Relaxed structures from a DFT study of interstitial S inside the layer in free-standing monolayer MoS2 (2H) under 4% biaxial tension

They can include metastable forms and reference structures, such as a clean host or a free molecule. Learned potentials proposed many of the starting structures, and made any amorphous part.

A slab (Mo36S73, charge -1, net moment 3 μB), relaxed in r2SCAN+rVV10:
109
Lattice="19.7951 0 0 -9.8976 17.1431 0 0 0 19" pbc="T T F"
S -7.771 15.915 7.636
S 6.599 1.904 7.949
S 9.907 1.914 7.945
S 4.949 4.748 7.944
S 8.257 4.758 7.942
S -1.662 4.944 7.889
S 1.657 4.886 7.919
S 6.611 7.612 7.929
S 9.906 7.614 7.942
S 13.194 7.607 7.945
S -3.314 7.663 7.923
S 0.001 7.701 7.907
S 3.308 7.653 7.91
S -4.927 10.454 7.933
S -1.643 10.487 7.912
S 1.635 10.485 7.904
S 4.924 10.452 7.91
S 8.26 10.484 7.945
S 11.548 10.477 7.949
S -3.232 13.295 7.919
S -0.006 13.323 7.912
S 3.229 13.292 7.907
S 6.495 13.265 7.919
S 4.785 16.111 7.889
S -1.619 16.183 7.933
S 1.605 16.182 7.923
S 3.247 1.856 8.015
S 13.213 1.912 7.956
S 16.531 1.885 8.012
S -0.035 2.076 8.031
S 14.849 4.744 7.956
S 11.556 4.757 7.951
S -6.483 13.254 7.965
S 9.914 13.403 8.014
S -4.822 16.131 7.966
S 8.083 16.136 8.031
Mo -0.006 5.848 9.445
Mo 3.313 5.781 9.442
Mo -1.649 8.614 9.44
Mo 1.652 8.611 9.433
Mo 4.947 8.573 9.434
Mo -0.001 11.43 9.438
Mo 3.266 11.407 9.433
Mo 6.548 11.384 9.442
Mo 4.83 14.225 9.445
Mo 1.613 14.264 9.441
Mo 4.946 2.842 9.467
Mo 14.874 2.841 9.473
Mo 8.254 2.857 9.462
Mo 11.555 2.856 9.469
Mo 1.668 3.069 9.486
Mo -1.621 3.169 9.476
Mo 6.603 5.712 9.451
Mo 9.903 5.711 9.462
Mo 13.202 5.708 9.469
Mo -3.311 5.788 9.452
Mo -4.947 8.574 9.454
Mo 8.253 8.569 9.451
Mo 11.55 8.566 9.462
Mo -6.555 11.372 9.467
Mo -3.266 11.413 9.451
Mo 9.909 11.438 9.467
Mo -4.822 14.213 9.47
Mo 8.074 14.164 9.485
Mo -8.049 14.273 9.495
Mo -1.619 14.265 9.451
Mo -6.487 16.977 9.496
Mo 6.343 16.963 9.476
Mo -3.228 17.134 9.467
Mo -0.001 17.14 9.454
Mo 3.23 17.117 9.452
S -8.866 16.548 9.596
Mo 18.763 0.597 9.724
S 16.641 1.822 10.941
S 3.264 1.874 10.95
S 9.907 13.379 10.95
S 6.605 1.91 10.982
S 9.903 1.905 10.978
S 13.212 1.894 10.979
S 4.945 4.768 10.96
S 8.249 4.764 10.974
S 11.55 4.76 10.984
S 14.864 4.755 10.979
S 1.669 4.936 10.988
S -1.66 4.977 11.014
S 6.599 7.619 10.96
S 9.897 7.618 10.974
S 13.199 7.615 10.978
S -3.304 7.668 10.972
S 0.007 7.71 10.968
S 3.308 7.663 10.959
S -4.913 10.448 10.981
S 4.915 10.447 10.959
S -1.631 10.483 10.972
S 1.639 10.483 10.963
S 8.241 10.477 10.96
S 11.546 10.469 10.982
S -6.46 13.232 10.99
S 6.457 13.23 10.988
S -3.214 13.285 10.996
S 0.004 13.315 10.972
S 3.224 13.283 10.968
S -4.792 16.122 10.99
S 4.758 16.092 11.014
S -1.607 16.174 10.981
S 1.605 16.17 10.972
S 0.017 2.277 11.102
S 7.935 15.99 11.102
S -7.759 15.909 11.364

A slab (Mo36S73, charge -1, net moment 1 μB), relaxed in r2SCAN+rVV10:
109
Lattice="19.7951 0 0 -9.8976 17.1431 0 0 0 19" pbc="T T F"
S 9.897 1.901 7.829
S 4.942 4.781 7.849
S 8.246 4.764 7.829
S 11.549 4.764 7.829
S 14.853 4.781 7.848
S 6.578 7.618 7.849
S 13.217 7.618 7.849
S 3.291 1.94 7.923
S 6.599 1.907 7.852
S 13.196 1.907 7.851
S 16.505 1.94 7.922
S -1.641 4.767 7.905
S 1.641 4.766 7.906
S -3.288 7.626 7.866
S 0 7.621 7.875
S 3.288 7.626 7.866
S 9.897 7.617 7.852
S -4.943 10.48 7.908
S -1.647 10.475 7.876
S 1.647 10.475 7.876
S 4.943 10.479 7.908
S 8.216 10.466 7.923
S 11.579 10.467 7.924
S -3.301 13.326 7.909
S 0 13.319 7.867
S 3.301 13.325 7.908
S -4.929 16.168 7.926
S -1.638 16.175 7.851
S 1.639 16.175 7.851
S 4.929 16.168 7.926
S 0 1.911 8.001
S -6.585 13.325 7.998
S 6.587 13.325 7.997
S 9.898 13.309 8.205
S -8.236 16.194 8.216
S 8.238 16.194 8.216
Mo 8.258 2.863 9.347
Mo 11.538 2.863 9.347
Mo 9.898 5.704 9.347
Mo 6.648 0.003 9.382
Mo 9.898 0 9.357
Mo 13.148 0.003 9.381
Mo 4.975 2.903 9.382
Mo 14.82 2.903 9.381
Mo -3.306 5.734 9.388
Mo 0 5.745 9.411
Mo 3.306 5.735 9.389
Mo 6.599 5.715 9.357
Mo 13.196 5.715 9.356
Mo 8.224 8.526 9.382
Mo 11.571 8.526 9.382
Mo -4.934 8.555 9.389
Mo -1.643 8.574 9.391
Mo 1.643 8.574 9.391
Mo 4.934 8.555 9.389
Mo -3.272 11.413 9.413
Mo 0 11.421 9.391
Mo 3.272 11.413 9.413
Mo -1.629 14.28 9.389
Mo 1.629 14.28 9.389
Mo 3.448 0.096 9.481
Mo 16.348 0.095 9.48
Mo -1.651 2.917 9.475
Mo 1.652 2.917 9.476
Mo 9.897 11.249 9.48
Mo -6.55 11.398 9.478
Mo 6.551 11.398 9.478
Mo -4.9 14.254 9.477
Mo 4.901 14.254 9.476
Mo 0.001 0.256 9.742
Mo -8.03 14.144 9.741
Mo 8.031 14.144 9.741
S 9.899 15.229 10.57
S 6.636 1.929 10.88
S 9.898 1.913 10.863
S 13.16 1.928 10.879
S -1.669 4.841 10.941
S 1.669 4.841 10.941
S 4.974 4.793 10.894
S 8.257 4.758 10.864
S 11.539 4.757 10.863
S 14.821 4.792 10.893
S -3.294 7.622 10.907
S 0 7.641 10.918
S 3.294 7.622 10.907
S 6.584 7.583 10.895
S 9.898 7.573 10.88
S 13.211 7.582 10.894
S -4.891 10.417 10.941
S 4.891 10.417 10.941
S -1.629 10.464 10.919
S 1.629 10.465 10.919
S -3.222 13.312 10.941
S 0 13.326 10.907
S 3.223 13.312 10.941
S -1.612 16.198 10.893
S 1.612 16.198 10.893
S 3.387 2.017 10.956
S 16.409 2.017 10.955
S 8.198 10.345 10.958
S 11.597 10.345 10.957
S -4.815 16.212 10.954
S 4.816 16.212 10.953
S 0 2.151 11.126
S -6.386 13.208 11.127
S 6.388 13.208 11.127
S 9.898 12.873 11.171
S -7.854 16.419 11.171
S 7.856 16.422 11.171

A slab (Mo36S73, charge -1, net moment 1 μB), relaxed in HSE06:
109
Lattice="19.6581 0 0 -9.829 17.0244 0 0 0 19" pbc="T T F"
S -7.517 15.69 7.637
S -0.131 2.142 7.943
S 7.909 16.066 7.943
S 3.197 1.799 8.048
S 6.544 1.88 7.991
S 9.807 1.896 7.992
S 13.053 1.909 7.994
S 16.31 1.933 8.028
S 4.896 4.69 7.999
S 8.171 4.732 7.992
S 11.435 4.747 7.992
S 1.617 4.789 7.993
S 14.702 4.765 7.994
S -1.69 4.889 7.965
S -3.277 7.604 7.98
S 0.015 7.607 7.979
S 3.291 7.563 7.991
S 6.555 7.565 7.992
S 9.816 7.582 7.992
S 13.09 7.583 7.992
S -4.847 10.355 7.98
S -1.583 10.382 7.978
S 1.665 10.388 7.982
S 4.925 10.393 7.991
S 8.216 10.439 7.999
S 11.473 10.417 7.991
S -6.343 13.096 7.994
S -3.133 13.159 7.963
S 0.047 13.204 7.979
S 3.249 13.208 7.979
S 6.49 13.229 7.993
S 9.869 13.356 8.047
S -4.684 15.97 7.994
S -1.562 16.045 7.98
S 4.75 16.044 7.965
S 1.605 16.06 7.981
Mo 18.935 0.418 9.5
Mo 4.889 2.789 9.5
Mo 8.171 2.839 9.5
Mo 1.541 2.926 9.5
Mo 11.427 2.854 9.5
Mo 14.677 2.876 9.5
Mo -1.714 3.07 9.5
Mo 3.273 5.678 9.5
Mo 6.537 5.667 9.5
Mo 9.804 5.689 9.5
Mo 13.071 5.701 9.5
Mo -3.314 5.754 9.5
Mo -0.027 5.759 9.5
Mo -4.899 8.508 9.5
Mo -1.617 8.526 9.5
Mo 1.656 8.518 9.501
Mo 4.923 8.507 9.5
Mo 8.19 8.529 9.5
Mo 11.456 8.529 9.5
Mo -6.469 11.26 9.5
Mo -3.196 11.304 9.5
Mo 0.041 11.326 9.5
Mo 3.28 11.332 9.501
Mo 6.548 11.351 9.5
Mo 9.858 11.396 9.5
Mo -7.891 14.133 9.5
Mo -4.705 14.066 9.5
Mo -1.559 14.14 9.5
Mo 1.637 14.162 9.5
Mo 4.828 14.168 9.501
Mo 8.065 14.226 9.5
S -8.685 16.363 9.497
Mo -6.357 16.792 9.5
Mo -3.157 16.997 9.5
Mo 0.011 17.013 9.5
Mo 3.189 17.018 9.501
Mo 6.314 16.974 9.5
S 3.197 1.799 10.953
S 6.544 1.879 11.009
S 9.807 1.896 11.008
S 13.053 1.909 11.007
S 16.31 1.933 10.972
S 4.896 4.689 11.001
S 8.171 4.732 11.009
S 11.435 4.748 11.009
S 1.617 4.789 11.008
S 14.702 4.765 11.007
S -1.69 4.889 11.036
S -3.277 7.604 11.02
S 0.015 7.607 11.022
S 3.291 7.563 11.01
S 6.556 7.565 11.008
S 9.816 7.582 11.009
S 13.09 7.583 11.008
S -4.848 10.355 11.02
S -1.583 10.382 11.022
S 1.665 10.388 11.019
S 4.925 10.393 11.01
S 8.216 10.439 11.001
S 11.473 10.417 11.009
S -6.344 13.096 11.006
S -3.134 13.159 11.037
S 0.047 13.204 11.022
S 3.248 13.208 11.022
S 6.49 13.229 11.008
S 9.869 13.356 10.953
S -4.684 15.97 11.006
S -1.563 16.045 11.02
S 4.75 16.044 11.036
S 1.605 16.06 11.02
S -0.13 2.141 11.057
S 7.91 16.066 11.057
S -7.516 15.689 11.363

A slab (Mo36S73, charge -1, net moment 1 μB), relaxed in HSE06:
109
Lattice="19.6581 0 0 -9.829 17.0244 0 0 0 19" pbc="T T F"
S -7.635 15.757 7.649
S -1.658 4.915 7.943
S 1.623 10.413 7.946
S 4.743 16.002 7.943
S 6.552 1.891 7.995
S 9.835 1.903 7.996
S 13.119 1.905 8.014
S 4.912 4.714 7.991
S 8.197 4.726 7.989
S 11.472 4.726 8.003
S 14.739 4.71 8.014
S 1.639 4.852 7.969
S -3.295 7.612 7.97
S -0.002 7.65 7.952
S 3.284 7.599 7.954
S 6.564 7.56 7.974
S 9.834 7.562 7.989
S 13.098 7.555 7.996
S -4.892 10.38 7.978
S -1.631 10.413 7.956
S 4.891 10.382 7.954
S 8.203 10.415 7.991
S 11.467 10.405 7.996
S -6.422 13.153 8.008
S -3.201 13.197 7.961
S -0.005 13.23 7.956
S 3.204 13.201 7.952
S 6.448 13.181 7.968
S -4.772 16.009 8.007
S -1.606 16.07 7.978
S 1.589 16.072 7.971
S 3.218 1.838 8.061
S 16.41 1.875 8.082
S -0.049 2.052 8.117
S 9.845 13.319 8.063
S 8.025 16.044 8.113
Mo 4.909 2.82 9.504
Mo 8.193 2.84 9.502
Mo 11.469 2.84 9.514
Mo 14.763 2.826 9.529
Mo 1.646 3.048 9.533
Mo -1.623 3.159 9.532
Mo 3.289 5.742 9.48
Mo 6.555 5.673 9.489
Mo 9.83 5.674 9.503
Mo 13.104 5.672 9.514
Mo -3.295 5.757 9.496
Mo -0.011 5.817 9.486
Mo -4.914 8.518 9.494
Mo 4.912 8.515 9.47
Mo 8.194 8.512 9.489
Mo 11.466 8.509 9.502
Mo -1.639 8.557 9.478
Mo 1.64 8.554 9.468
Mo -6.506 11.291 9.507
Mo -3.24 11.332 9.489
Mo 0 11.35 9.474
Mo 3.241 11.327 9.469
Mo 6.502 11.307 9.48
Mo 9.841 11.363 9.505
Mo -4.774 14.106 9.505
Mo 4.787 14.125 9.486
Mo 8.011 14.075 9.536
Mo -7.977 14.169 9.521
Mo -1.605 14.164 9.489
Mo 1.599 14.165 9.479
Mo -6.43 16.847 9.52
Mo 6.28 16.849 9.533
Mo -3.202 17.013 9.506
Mo -0.005 17.021 9.495
Mo 3.195 16.999 9.497
S -8.8 16.429 9.691
Mo 18.609 0.599 9.816
S 3.24 1.847 10.975
S 16.522 1.81 10.996
S 6.555 1.897 11.012
S 9.826 1.892 11.012
S 13.108 1.881 11.019
S 4.908 4.734 10.989
S 8.186 4.733 11.006
S 11.462 4.732 11.02
S 14.754 4.732 11.019
S 1.655 4.911 11.021
S -3.283 7.623 11.006
S 3.284 7.612 10.987
S 6.55 7.568 10.989
S 9.823 7.568 11.006
S 13.104 7.568 11.012
S 0.006 7.664 10.999
S -4.877 10.375 11.012
S -1.618 10.411 11.002
S 1.627 10.41 10.991
S 4.88 10.375 10.987
S 8.184 10.408 10.99
S 11.463 10.399 11.013
S -6.404 13.135 11.016
S 6.404 13.136 11.023
S -3.183 13.187 11.028
S 0.004 13.22 11.002
S 3.195 13.187 11
S 9.849 13.294 10.976
S -4.749 16.003 11.016
S -1.595 16.06 11.012
S 1.585 16.055 11.006
S -1.654 4.963 11.053
S 4.703 15.974 11.054
S 0.003 2.301 11.155
S 7.837 15.871 11.163
S -7.707 15.799 11.351

A slab (Mo36S73, charge -1, net moment 3 μB), relaxed in HSE06:
109
Lattice="19.6581 0 0 -9.829 17.0244 0 0 0 19" pbc="T T F"
S -7.672 15.779 7.653
S -1.654 4.915 7.915
S 1.643 4.86 7.942
S -3.295 7.611 7.946
S 3.285 7.602 7.93
S -0.003 7.652 7.927
S -1.633 10.415 7.932
S 1.621 10.414 7.922
S 4.888 10.379 7.93
S -3.205 13.2 7.94
S -0.007 13.231 7.932
S 3.201 13.201 7.927
S 6.442 13.172 7.942
S 4.745 15.999 7.915
S 1.59 16.072 7.946
S 3.221 1.84 8.046
S 6.553 1.892 7.974
S 9.837 1.903 7.972
S 13.122 1.903 7.989
S 4.914 4.714 7.969
S 8.2 4.726 7.967
S 11.475 4.725 7.979
S 14.742 4.709 7.989
S 6.566 7.559 7.951
S 9.836 7.561 7.967
S 13.1 7.553 7.972
S -4.894 10.381 7.957
S 8.203 10.411 7.969
S 11.467 10.403 7.974
S -6.428 13.158 7.989
S 9.846 13.315 8.046
S -4.78 16.012 7.989
S -1.608 16.072 7.957
S 16.414 1.873 8.055
S -0.041 2.049 8.092
S 8.035 16.035 8.093
Mo 4.911 8.514 9.447
Mo 1.639 8.555 9.444
Mo 3.239 11.327 9.444
Mo -0.002 11.351 9.45
Mo 4.914 2.823 9.485
Mo 8.195 2.839 9.48
Mo 11.472 2.838 9.49
Mo 14.767 2.824 9.502
Mo 1.658 3.064 9.511
Mo -1.616 3.161 9.504
Mo 3.291 5.747 9.457
Mo 6.557 5.673 9.466
Mo 9.833 5.673 9.48
Mo 13.107 5.67 9.49
Mo -3.292 5.755 9.471
Mo -0.009 5.819 9.461
Mo -4.914 8.517 9.471
Mo 8.195 8.509 9.466
Mo 11.468 8.507 9.48
Mo -1.64 8.559 9.454
Mo -6.509 11.292 9.485
Mo -3.241 11.334 9.466
Mo 6.498 11.301 9.457
Mo 9.841 11.358 9.485
Mo -4.778 14.108 9.486
Mo 4.785 14.123 9.461
Mo 8.005 14.057 9.511
Mo -7.979 14.167 9.51
Mo -1.607 14.165 9.466
Mo 1.597 14.165 9.454
Mo 6.284 16.844 9.504
Mo -6.43 16.851 9.51
Mo -3.204 17.015 9.485
Mo -0.003 17.022 9.471
Mo 3.199 16.998 9.471
S -8.792 16.425 9.657
Mo 18.612 0.604 9.788
S 16.534 1.804 10.966
S 3.242 1.855 10.957
S 6.559 1.898 10.992
S 9.83 1.891 10.988
S 13.113 1.879 10.993
S 4.91 4.737 10.967
S 8.189 4.733 10.983
S 11.466 4.73 10.996
S 14.758 4.729 10.993
S 1.658 4.921 11
S -1.65 4.961 11.027
S -3.281 7.621 10.981
S 3.284 7.615 10.964
S 6.55 7.568 10.966
S 9.825 7.566 10.983
S 13.106 7.565 10.988
S 0.005 7.665 10.974
S -4.878 10.375 10.989
S -1.619 10.412 10.978
S 1.625 10.411 10.967
S 4.876 10.373 10.964
S 8.181 10.404 10.968
S 11.465 10.395 10.992
S -6.404 13.135 10.999
S 6.396 13.128 11.001
S -3.185 13.188 11.005
S 0.003 13.221 10.978
S 3.194 13.187 10.974
S 9.843 13.289 10.957
S -4.748 16.003 10.999
S 4.708 15.973 11.027
S -1.594 16.061 10.989
S 1.588 16.056 10.981
S 0.015 2.298 11.126
S 7.847 15.863 11.126
S -7.711 15.801 11.347

A slab (Mo36S73, charge -1, net moment 1 μB), relaxed in HSE06:
109
Lattice="19.6581 0 0 -9.829 17.0244 0 0 0 19" pbc="T T F"
S -7.628 15.753 7.648
S -1.657 4.913 7.943
S 1.625 10.412 7.946
S 4.745 16.002 7.943
S 6.553 1.89 7.995
S 9.836 1.903 7.995
S 13.12 1.904 8.014
S 4.912 4.713 7.99
S 8.198 4.726 7.988
S 11.473 4.726 8.002
S 14.74 4.71 8.014
S 1.64 4.849 7.969
S -3.294 7.611 7.97
S -0.001 7.648 7.952
S 3.285 7.598 7.954
S 6.565 7.56 7.973
S 9.835 7.562 7.989
S 13.099 7.555 7.995
S -4.891 10.38 7.978
S -1.63 10.413 7.956
S 4.892 10.382 7.954
S 8.205 10.415 7.991
S 11.468 10.405 7.996
S -6.421 13.152 8.008
S -3.2 13.197 7.961
S -0.003 13.229 7.956
S 3.205 13.201 7.952
S 6.451 13.182 7.969
S -4.771 16.008 8.008
S -1.606 16.07 7.978
S 1.591 16.072 7.97
S 3.219 1.837 8.061
S 16.409 1.875 8.083
S -0.049 2.05 8.119
S 9.846 13.319 8.063
S 8.027 16.045 8.115
Mo 4.91 2.82 9.504
Mo 8.193 2.839 9.502
Mo 11.469 2.84 9.514
Mo 14.762 2.827 9.529
Mo 1.647 3.045 9.533
Mo -1.623 3.158 9.533
Mo 3.29 5.741 9.479
Mo 6.556 5.672 9.488
Mo 9.83 5.674 9.502
Mo 13.105 5.672 9.514
Mo -3.294 5.756 9.496
Mo -0.01 5.815 9.486
Mo -4.913 8.517 9.494
Mo 4.913 8.514 9.47
Mo 8.195 8.512 9.488
Mo 11.467 8.509 9.502
Mo -1.638 8.557 9.478
Mo 1.641 8.553 9.468
Mo -6.505 11.29 9.507
Mo -3.238 11.332 9.488
Mo 0.001 11.349 9.473
Mo 3.243 11.327 9.468
Mo 6.504 11.307 9.48
Mo 9.842 11.363 9.505
Mo -4.773 14.105 9.505
Mo 4.788 14.125 9.487
Mo 8.013 14.076 9.536
Mo -7.975 14.168 9.521
Mo -1.604 14.163 9.488
Mo 1.6 14.164 9.478
Mo -6.428 16.847 9.52
Mo 6.281 16.849 9.534
Mo -3.201 17.013 9.507
Mo -0.004 17.021 9.494
Mo 3.196 16.999 9.497
S -8.8 16.429 9.698
Mo 18.61 0.599 9.82
S 3.241 1.846 10.975
S 16.522 1.809 10.996
S 6.556 1.897 11.012
S 9.827 1.892 11.011
S 13.108 1.881 11.019
S 4.908 4.733 10.989
S 8.187 4.733 11.005
S 11.463 4.732 11.019
S 14.754 4.732 11.018
S 1.656 4.909 11.02
S -3.282 7.622 11.005
S 3.285 7.611 10.986
S 6.551 7.568 10.988
S 9.824 7.568 11.005
S 13.105 7.568 11.011
S 0.008 7.663 10.999
S -4.876 10.374 11.012
S -1.616 10.41 11.001
S 1.629 10.409 10.991
S 4.881 10.375 10.986
S 8.185 10.407 10.989
S 11.464 10.398 11.013
S -6.403 13.135 11.017
S 6.406 13.136 11.023
S -3.182 13.187 11.027
S 0.005 13.219 11.002
S 3.197 13.186 10.999
S 9.85 13.294 10.976
S -4.747 16.002 11.016
S -1.594 16.06 11.012
S 1.586 16.055 11.006
S -1.653 4.963 11.053
S 4.703 15.974 11.054
S 0.005 2.301 11.157
S 7.837 15.87 11.165
S -7.708 15.8 11.352

A slab (Mo36S73, charge -2), relaxed in r2SCAN+rVV10:
109
Lattice="19.7951 0 0 -9.8976 17.1431 0 0 0 19" pbc="T T F"
S -7.504 15.76 7.595
S -0.156 2.133 7.923
S 7.971 16.211 7.923
S 3.207 1.785 8.045
S 6.58 1.886 7.986
S 9.869 1.907 7.985
S 13.136 1.924 7.987
S 16.404 1.957 8.015
S 4.916 4.715 7.992
S 1.614 4.791 7.989
S 8.219 4.765 7.985
S 11.507 4.784 7.986
S 14.798 4.804 7.987
S -1.708 4.909 7.963
S 0.019 7.647 7.972
S 3.311 7.606 7.984
S 6.597 7.619 7.985
S 9.88 7.642 7.985
S 13.18 7.641 7.986
S -3.295 7.652 7.973
S -4.868 10.421 7.97
S -1.583 10.445 7.971
S 1.685 10.455 7.975
S 4.965 10.471 7.984
S 8.272 10.527 7.992
S 11.553 10.501 7.987
S -6.373 13.176 7.989
S -3.14 13.241 7.954
S 0.06 13.29 7.971
S 3.284 13.302 7.972
S 6.555 13.348 7.989
S 9.955 13.472 8.045
S -4.7 16.073 7.989
S -1.562 16.147 7.97
S 1.622 16.169 7.973
S 4.792 16.166 7.963
Mo 19.09 0.406 9.5
Mo 4.906 2.801 9.5
Mo 1.498 2.911 9.502
Mo 8.221 2.856 9.5
Mo 11.499 2.876 9.501
Mo 14.769 2.901 9.502
Mo -1.745 3.072 9.502
Mo 3.283 5.705 9.5
Mo 6.573 5.705 9.5
Mo 9.864 5.733 9.5
Mo 13.156 5.746 9.501
Mo -3.339 5.792 9.501
Mo -0.029 5.785 9.501
Mo -4.927 8.565 9.501
Mo -1.622 8.576 9.501
Mo 1.669 8.57 9.5
Mo 4.955 8.567 9.5
Mo 8.243 8.597 9.5
Mo 11.534 8.595 9.5
Mo -6.496 11.328 9.501
Mo -3.206 11.374 9.501
Mo 0.051 11.399 9.5
Mo 3.31 11.411 9.501
Mo 6.598 11.446 9.501
Mo 9.924 11.492 9.5
Mo -7.927 14.238 9.5
Mo -4.72 14.153 9.501
Mo -1.556 14.231 9.501
Mo 1.659 14.259 9.501
Mo 4.873 14.274 9.501
Mo 8.125 14.389 9.502
S -8.749 16.479 9.497
Mo -6.397 16.887 9.5
Mo -3.161 17.104 9.5
Mo 0.016 17.127 9.501
Mo 3.211 17.138 9.501
Mo 6.364 17.116 9.502
S 3.208 1.785 10.957
S 6.58 1.887 11.014
S 9.869 1.907 11.015
S 13.135 1.924 11.015
S 16.404 1.957 10.989
S 4.917 4.715 11.008
S 1.615 4.792 11.013
S 8.218 4.765 11.015
S 11.507 4.785 11.015
S 14.798 4.805 11.015
S -1.708 4.91 11.04
S 0.019 7.648 11.03
S 3.312 7.606 11.017
S 6.597 7.619 11.015
S 9.88 7.642 11.015
S 13.179 7.642 11.016
S -3.295 7.653 11.029
S -4.868 10.421 11.031
S -1.583 10.446 11.03
S 1.685 10.455 11.026
S 4.965 10.471 11.017
S 8.272 10.527 11.009
S 11.553 10.501 11.014
S -6.374 13.176 11.012
S -3.14 13.241 11.047
S 0.059 13.29 11.03
S 3.283 13.301 11.03
S 6.555 13.348 11.014
S 9.956 13.471 10.957
S -4.701 16.074 11.012
S -1.562 16.147 11.031
S 1.622 16.169 11.029
S 4.791 16.166 11.04
S -0.155 2.132 11.08
S 7.973 16.211 11.08
S -7.505 15.761 11.405

A slab (Mo36S73, charge -2, net moment 2 μB), relaxed in r2SCAN+rVV10:
109
Lattice="19.7951 0 0 -9.8976 17.1431 0 0 0 19" pbc="T T F"
S -7.579 15.795 7.611
S -0.116 2.203 7.909
S 3.21 1.823 8.041
S 6.586 1.894 7.985
S 9.885 1.906 7.986
S 13.169 1.912 7.99
S 16.463 1.936 8.025
S 4.928 4.725 7.992
S 1.631 4.848 7.983
S 8.233 4.759 7.986
S 11.528 4.771 7.987
S 14.823 4.791 7.99
S -1.695 4.954 7.952
S 3.305 7.622 7.982
S 6.598 7.609 7.986
S 9.89 7.625 7.986
S 13.189 7.63 7.985
S -3.301 7.672 7.973
S 0.011 7.681 7.97
S -4.885 10.438 7.973
S 4.936 10.448 7.979
S -1.603 10.468 7.971
S 1.665 10.469 7.974
S 8.258 10.493 7.996
S 11.556 10.48 7.986
S -6.408 13.197 7.99
S -3.171 13.264 7.957
S 0.038 13.305 7.972
S 3.264 13.299 7.975
S 6.506 13.277 7.972
S 9.94 13.418 8.038
S -4.744 16.097 7.992
S 4.816 16.149 7.959
S 8.03 16.131 7.98
S -1.58 16.162 7.975
S 1.626 16.172 7.975
Mo 19.062 0.527 9.5
Mo 4.917 2.813 9.501
Mo 8.234 2.854 9.501
Mo 11.523 2.865 9.501
Mo 14.809 2.883 9.502
Mo 1.549 2.98 9.501
Mo -1.704 3.139 9.502
Mo 3.295 5.731 9.501
Mo 6.584 5.701 9.501
Mo 9.881 5.719 9.501
Mo 13.176 5.733 9.501
Mo -3.328 5.809 9.502
Mo -0.026 5.824 9.501
Mo -4.934 8.576 9.501
Mo -1.633 8.601 9.501
Mo 1.66 8.588 9.501
Mo 4.947 8.56 9.501
Mo 8.246 8.575 9.501
Mo 11.543 8.578 9.501
Mo -6.515 11.343 9.501
Mo -3.226 11.394 9.501
Mo 0.032 11.415 9.501
Mo 3.291 11.406 9.501
Mo 6.562 11.399 9.501
Mo 9.921 11.451 9.501
Mo -7.971 14.241 9.5
Mo -4.758 14.174 9.501
Mo -1.579 14.247 9.501
Mo 8.102 14.212 9.501
Mo 1.643 14.264 9.502
Mo 4.867 14.252 9.502
S -8.811 16.525 9.499
Mo -6.446 16.918 9.5
Mo -3.186 17.12 9.501
Mo 0.016 17.132 9.501
Mo 3.232 17.127 9.502
Mo 6.392 17.072 9.501
S 3.21 1.823 10.96
S 6.586 1.894 11.017
S 9.885 1.906 11.016
S 13.168 1.913 11.013
S 16.463 1.936 10.978
S 4.928 4.725 11.009
S 1.631 4.848 11.019
S 8.233 4.759 11.016
S 11.528 4.771 11.016
S 14.823 4.791 11.013
S 3.306 7.622 11.021
S 6.598 7.609 11.016
S 9.89 7.625 11.016
S 13.188 7.63 11.017
S -3.302 7.672 11.03
S 0.011 7.68 11.033
S -4.885 10.438 11.03
S 4.936 10.448 11.024
S -1.603 10.469 11.032
S 1.665 10.469 11.029
S 8.258 10.494 11.006
S 11.555 10.48 11.016
S -6.408 13.197 11.012
S -3.171 13.264 11.045
S 0.037 13.305 11.031
S 3.264 13.299 11.028
S 6.507 13.277 11.03
S 9.941 13.419 10.963
S -4.745 16.097 11.009
S 4.816 16.148 11.044
S 8.032 16.132 11.021
S -1.58 16.162 11.028
S 1.626 16.172 11.028
S -0.115 2.201 11.092
S -1.695 4.953 11.052
S -7.579 15.795 11.389
